Relaxed surfaces of CuAgAl2S4 (I-4)

Miller indices refer to the conventional cell with roughly a = 5.5 Å, c = 10.5 Å. A slab's termination, or an adsorbate's site, needn't be the most stable one. Unless it was free, the lattice is the bulk crystal's, which may come from another functional.

A (101) slab (3 Ag, 6 Al, 3 Cu and 12 S atoms), relaxed in r2SCAN with the first 8 atoms held:
24
Lattice="5.4873 0 0 -2.7436 5.9191 0 0 0 28.2162" pbc="T T F"
Cu 2.744 3.376 12.062
S 4.257 1.69 12.631
Ag 0 5.699 13.278
S 1.458 3.764 13.973
Al 0 2.104 14.493
S 1.231 0.338 15.215
Al 2.744 4.428 15.709
S 4.029 2.623 16.154
S -0.881 4.225 7.511
Cu 2.934 5.375 8.136
Ag 2.983 2.71 8.603
S 4.096 0.479 9.168
Al -0.059 4.616 9.537
S 1.222 2.877 10.333
Al 0.013 1.04 10.862
S -1.449 5.153 11.29
Cu 2.766 0.822 16.936
S 1.496 5.028 17.498
Ag -0.161 3.244 18.272
S 1.374 1.255 18.721
Al 2.705 5.464 19.394
Al 3.101 1.763 19.992
S -1.582 3.779 20.259
S 4.141 0.205 21.044

A (110) slab (6 Ag, 12 Al, 6 Cu and 24 S atoms), relaxed in r2SCAN:
48
Lattice="7.7601 0 0 0 10.4896 0 0 0 26.0402" pbc="T T F"
S 1.147 8.759 7.07
S 5.591 3.963 7.263
Cu 0.532 0.048 8.037
Ag 6.656 8.6 8.713
S 4.133 0.831 8.756
Al 5.755 5.426 8.841
Al 5.55 2.472 8.891
Al 1.687 7.839 8.98
S 0.064 6.225 9.26
S 7.648 1.596 9.37
S 3.79 6.646 9.368
Ag 2.383 2.278 9.54
S 5.584 4.041 10.79
S 1.882 9.24 10.811
Cu 3.89 0.1 10.902
Al 7.755 0.02 11.019
S 5.862 9.24 11.117
Al 3.729 5.333 11.218
S 1.915 4.004 11.299
Cu 7.703 5.192 11.277
S 0.186 1.235 12.93
S 3.764 1.265 12.916
Ag 1.871 7.922 12.939
Al 5.807 7.878 12.936
Al 1.953 2.633 13.105
Ag 5.889 2.677 13.101
S 3.996 6.51 13.124
S 7.574 6.48 13.11
S 5.845 9.249 14.741
Al 4.031 0.088 14.822
Cu 0.057 10.437 14.764
S 1.898 3.995 14.923
Al 0.005 5.265 15.021
Cu 3.87 5.345 15.138
S 5.878 3.995 15.229
S 2.176 9.286 15.25
Ag 5.377 7.522 16.501
S 3.97 1.401 16.672
S 0.112 6.841 16.67
S 7.696 0.98 16.78
Al 6.073 2.594 17.06
Al 2.21 7.717 17.149
Al 2.005 0.181 17.199
Ag 1.104 3.355 17.327
S 3.627 6.076 17.284
Cu 7.228 5.293 18.003
S 2.169 9.208 18.778
S 6.613 3.515 18.97

A (101) slab (3 Ag, 6 Al, 3 Cu and 12 S atoms), relaxed in r2SCAN with the first 8 atoms held:
24
Lattice="5.4873 0 0 -2.7436 5.9191 0 0 0 28.2913" pbc="T T F"
S 4.202 0.389 12.062
Al 0 4.647 12.582
S 1.231 2.881 13.305
Al 0 1.052 13.798
S -1.458 5.167 14.243
Cu 2.744 3.376 15.014
S 4.257 1.69 15.582
Ag 0 5.699 16.229
S 4.034 3.026 7.3
S 1.332 5.338 8.284
Al 3.11 1.398 8.38
Al -0.027 3.647 8.872
S 1.175 1.742 9.41
Cu 2.658 5.833 10.115
S -1.214 4.235 10.727
Ag 2.723 2.325 11.308
S 1.465 3.766 16.927
Al -0.003 2.126 17.438
S 1.193 0.323 18.143
Al 2.649 4.457 18.754
S 3.931 2.561 19.067
Cu 3.048 0.438 19.391
Ag 0.041 3.663 20.389
S 1.767 5.202 20.65

A (102) slab (6 Ag, 12 Al, 6 Cu and 24 S atoms), relaxed in r2SCAN with the first 16 atoms held:
48
Lattice="5.4873 0 0 0 15.1813 0 0 0 24.1531" pbc="T T F"
S 1.285 13.158 10.991
Al 0 3.624 11.148
Ag 0 7.419 11.148
S 1.513 9.435 11.146
Cu 0 11.215 11.148
Al 0 15.01 11.148
S 1.458 5.364 11.186
S 1.231 1.72 11.266
S 4.029 3.584 12.887
Cu 2.744 1.641 13.043
Al 2.744 5.436 13.043
Al 2.744 9.231 13.043
Ag 2.744 13.027 13.043
S 4.257 15.043 13.042
S 4.202 10.971 13.082
S 3.974 7.327 13.162
S 1.075 1.888 6.799
S 1.727 13.466 7.201
S 1.323 5.582 7.286
S 1.407 9.232 7.456
Al 0.371 3.625 7.796
Ag 0.35 11.576 7.771
Cu 0.411 15.17 7.845
Al 0.403 7.413 8.12
Ag 2.399 1.76 8.928
S 3.935 7.481 9.141
Al 2.693 13.261 9.149
Cu 2.652 5.54 9.19
Al 2.745 9.476 9.245
S 4.21 3.764 9.285
S 4.154 15.04 9.328
S 3.971 11.327 9.36
S 1.275 9.167 14.801
S 1.336 1.485 14.879
S 1.517 5.446 14.935
Al 0.014 14.764 14.917
S 1.232 12.915 15.039
Ag 5.288 3.527 15.144
Cu 5.25 7.369 15.106
Al 5.405 11.015 15.054
Al 3.1 1.545 16.172
Cu 3.149 12.893 16.182
Al 3.237 5.357 16.353
Ag 3.206 8.988 16.441
S 4.15 14.893 16.715
S 4.289 11.151 16.92
S 3.793 3.358 17.209
S 4.411 6.939 17.165

A (121) slab (5 Ag, 10 Al, 5 Cu and 20 S atoms), relaxed in r2SCAN with the first 15 atoms held:
40
Lattice="6.524 0 0 0.3989 10.1303 0 0 0 26.2039" pbc="T T F"
S 1.085 1.658 10.979
Al 2.308 5.854 11.382
S 6.712 5.179 11.836
Ag 1.353 9.478 11.979
S 5.508 8.698 12.344
Cu 6.524 2.972 12.576
S 4.358 2.117 12.757
Al 5.57 6.597 13.174
S 3.392 6.026 13.369
Al 4.216 0.091 13.771
S 2.495 9.547 14.225
Ag 3.262 3.715 14.368
S 0.893 2.935 14.734
Cu 2.308 7.34 14.966
S 6.666 6.485 15.146
S 6.616 3.419 7.594
S 1.311 10.043 7.6
Ag 3.678 9.306 7.814
S 5.388 7.391 8.427
Cu 1.79 4.022 8.697
Al 0.085 1.63 8.882
Al 0.715 8.392 8.91
S 4.473 0.908 9.384
Ag 5.867 5.033 9.375
S 3.405 4.377 10.062
Cu 4.872 8.758 10.179
S 2.384 7.835 10.306
Al 3.274 2.21 10.772
Al 0.973 0.859 15.593
S 5.344 0.134 15.731
Al 6.569 4.456 16.186
Cu 3.928 1.577 16.717
S 4.448 3.774 16.711
S 3.481 7.411 17.018
Ag 6.047 8.028 17.19
Al 2.945 5.297 17.318
S 1.991 0.835 17.589
S 1.11 4.542 18.112
Al 2.012 8.803 18.09
S 0.494 8.22 19.411
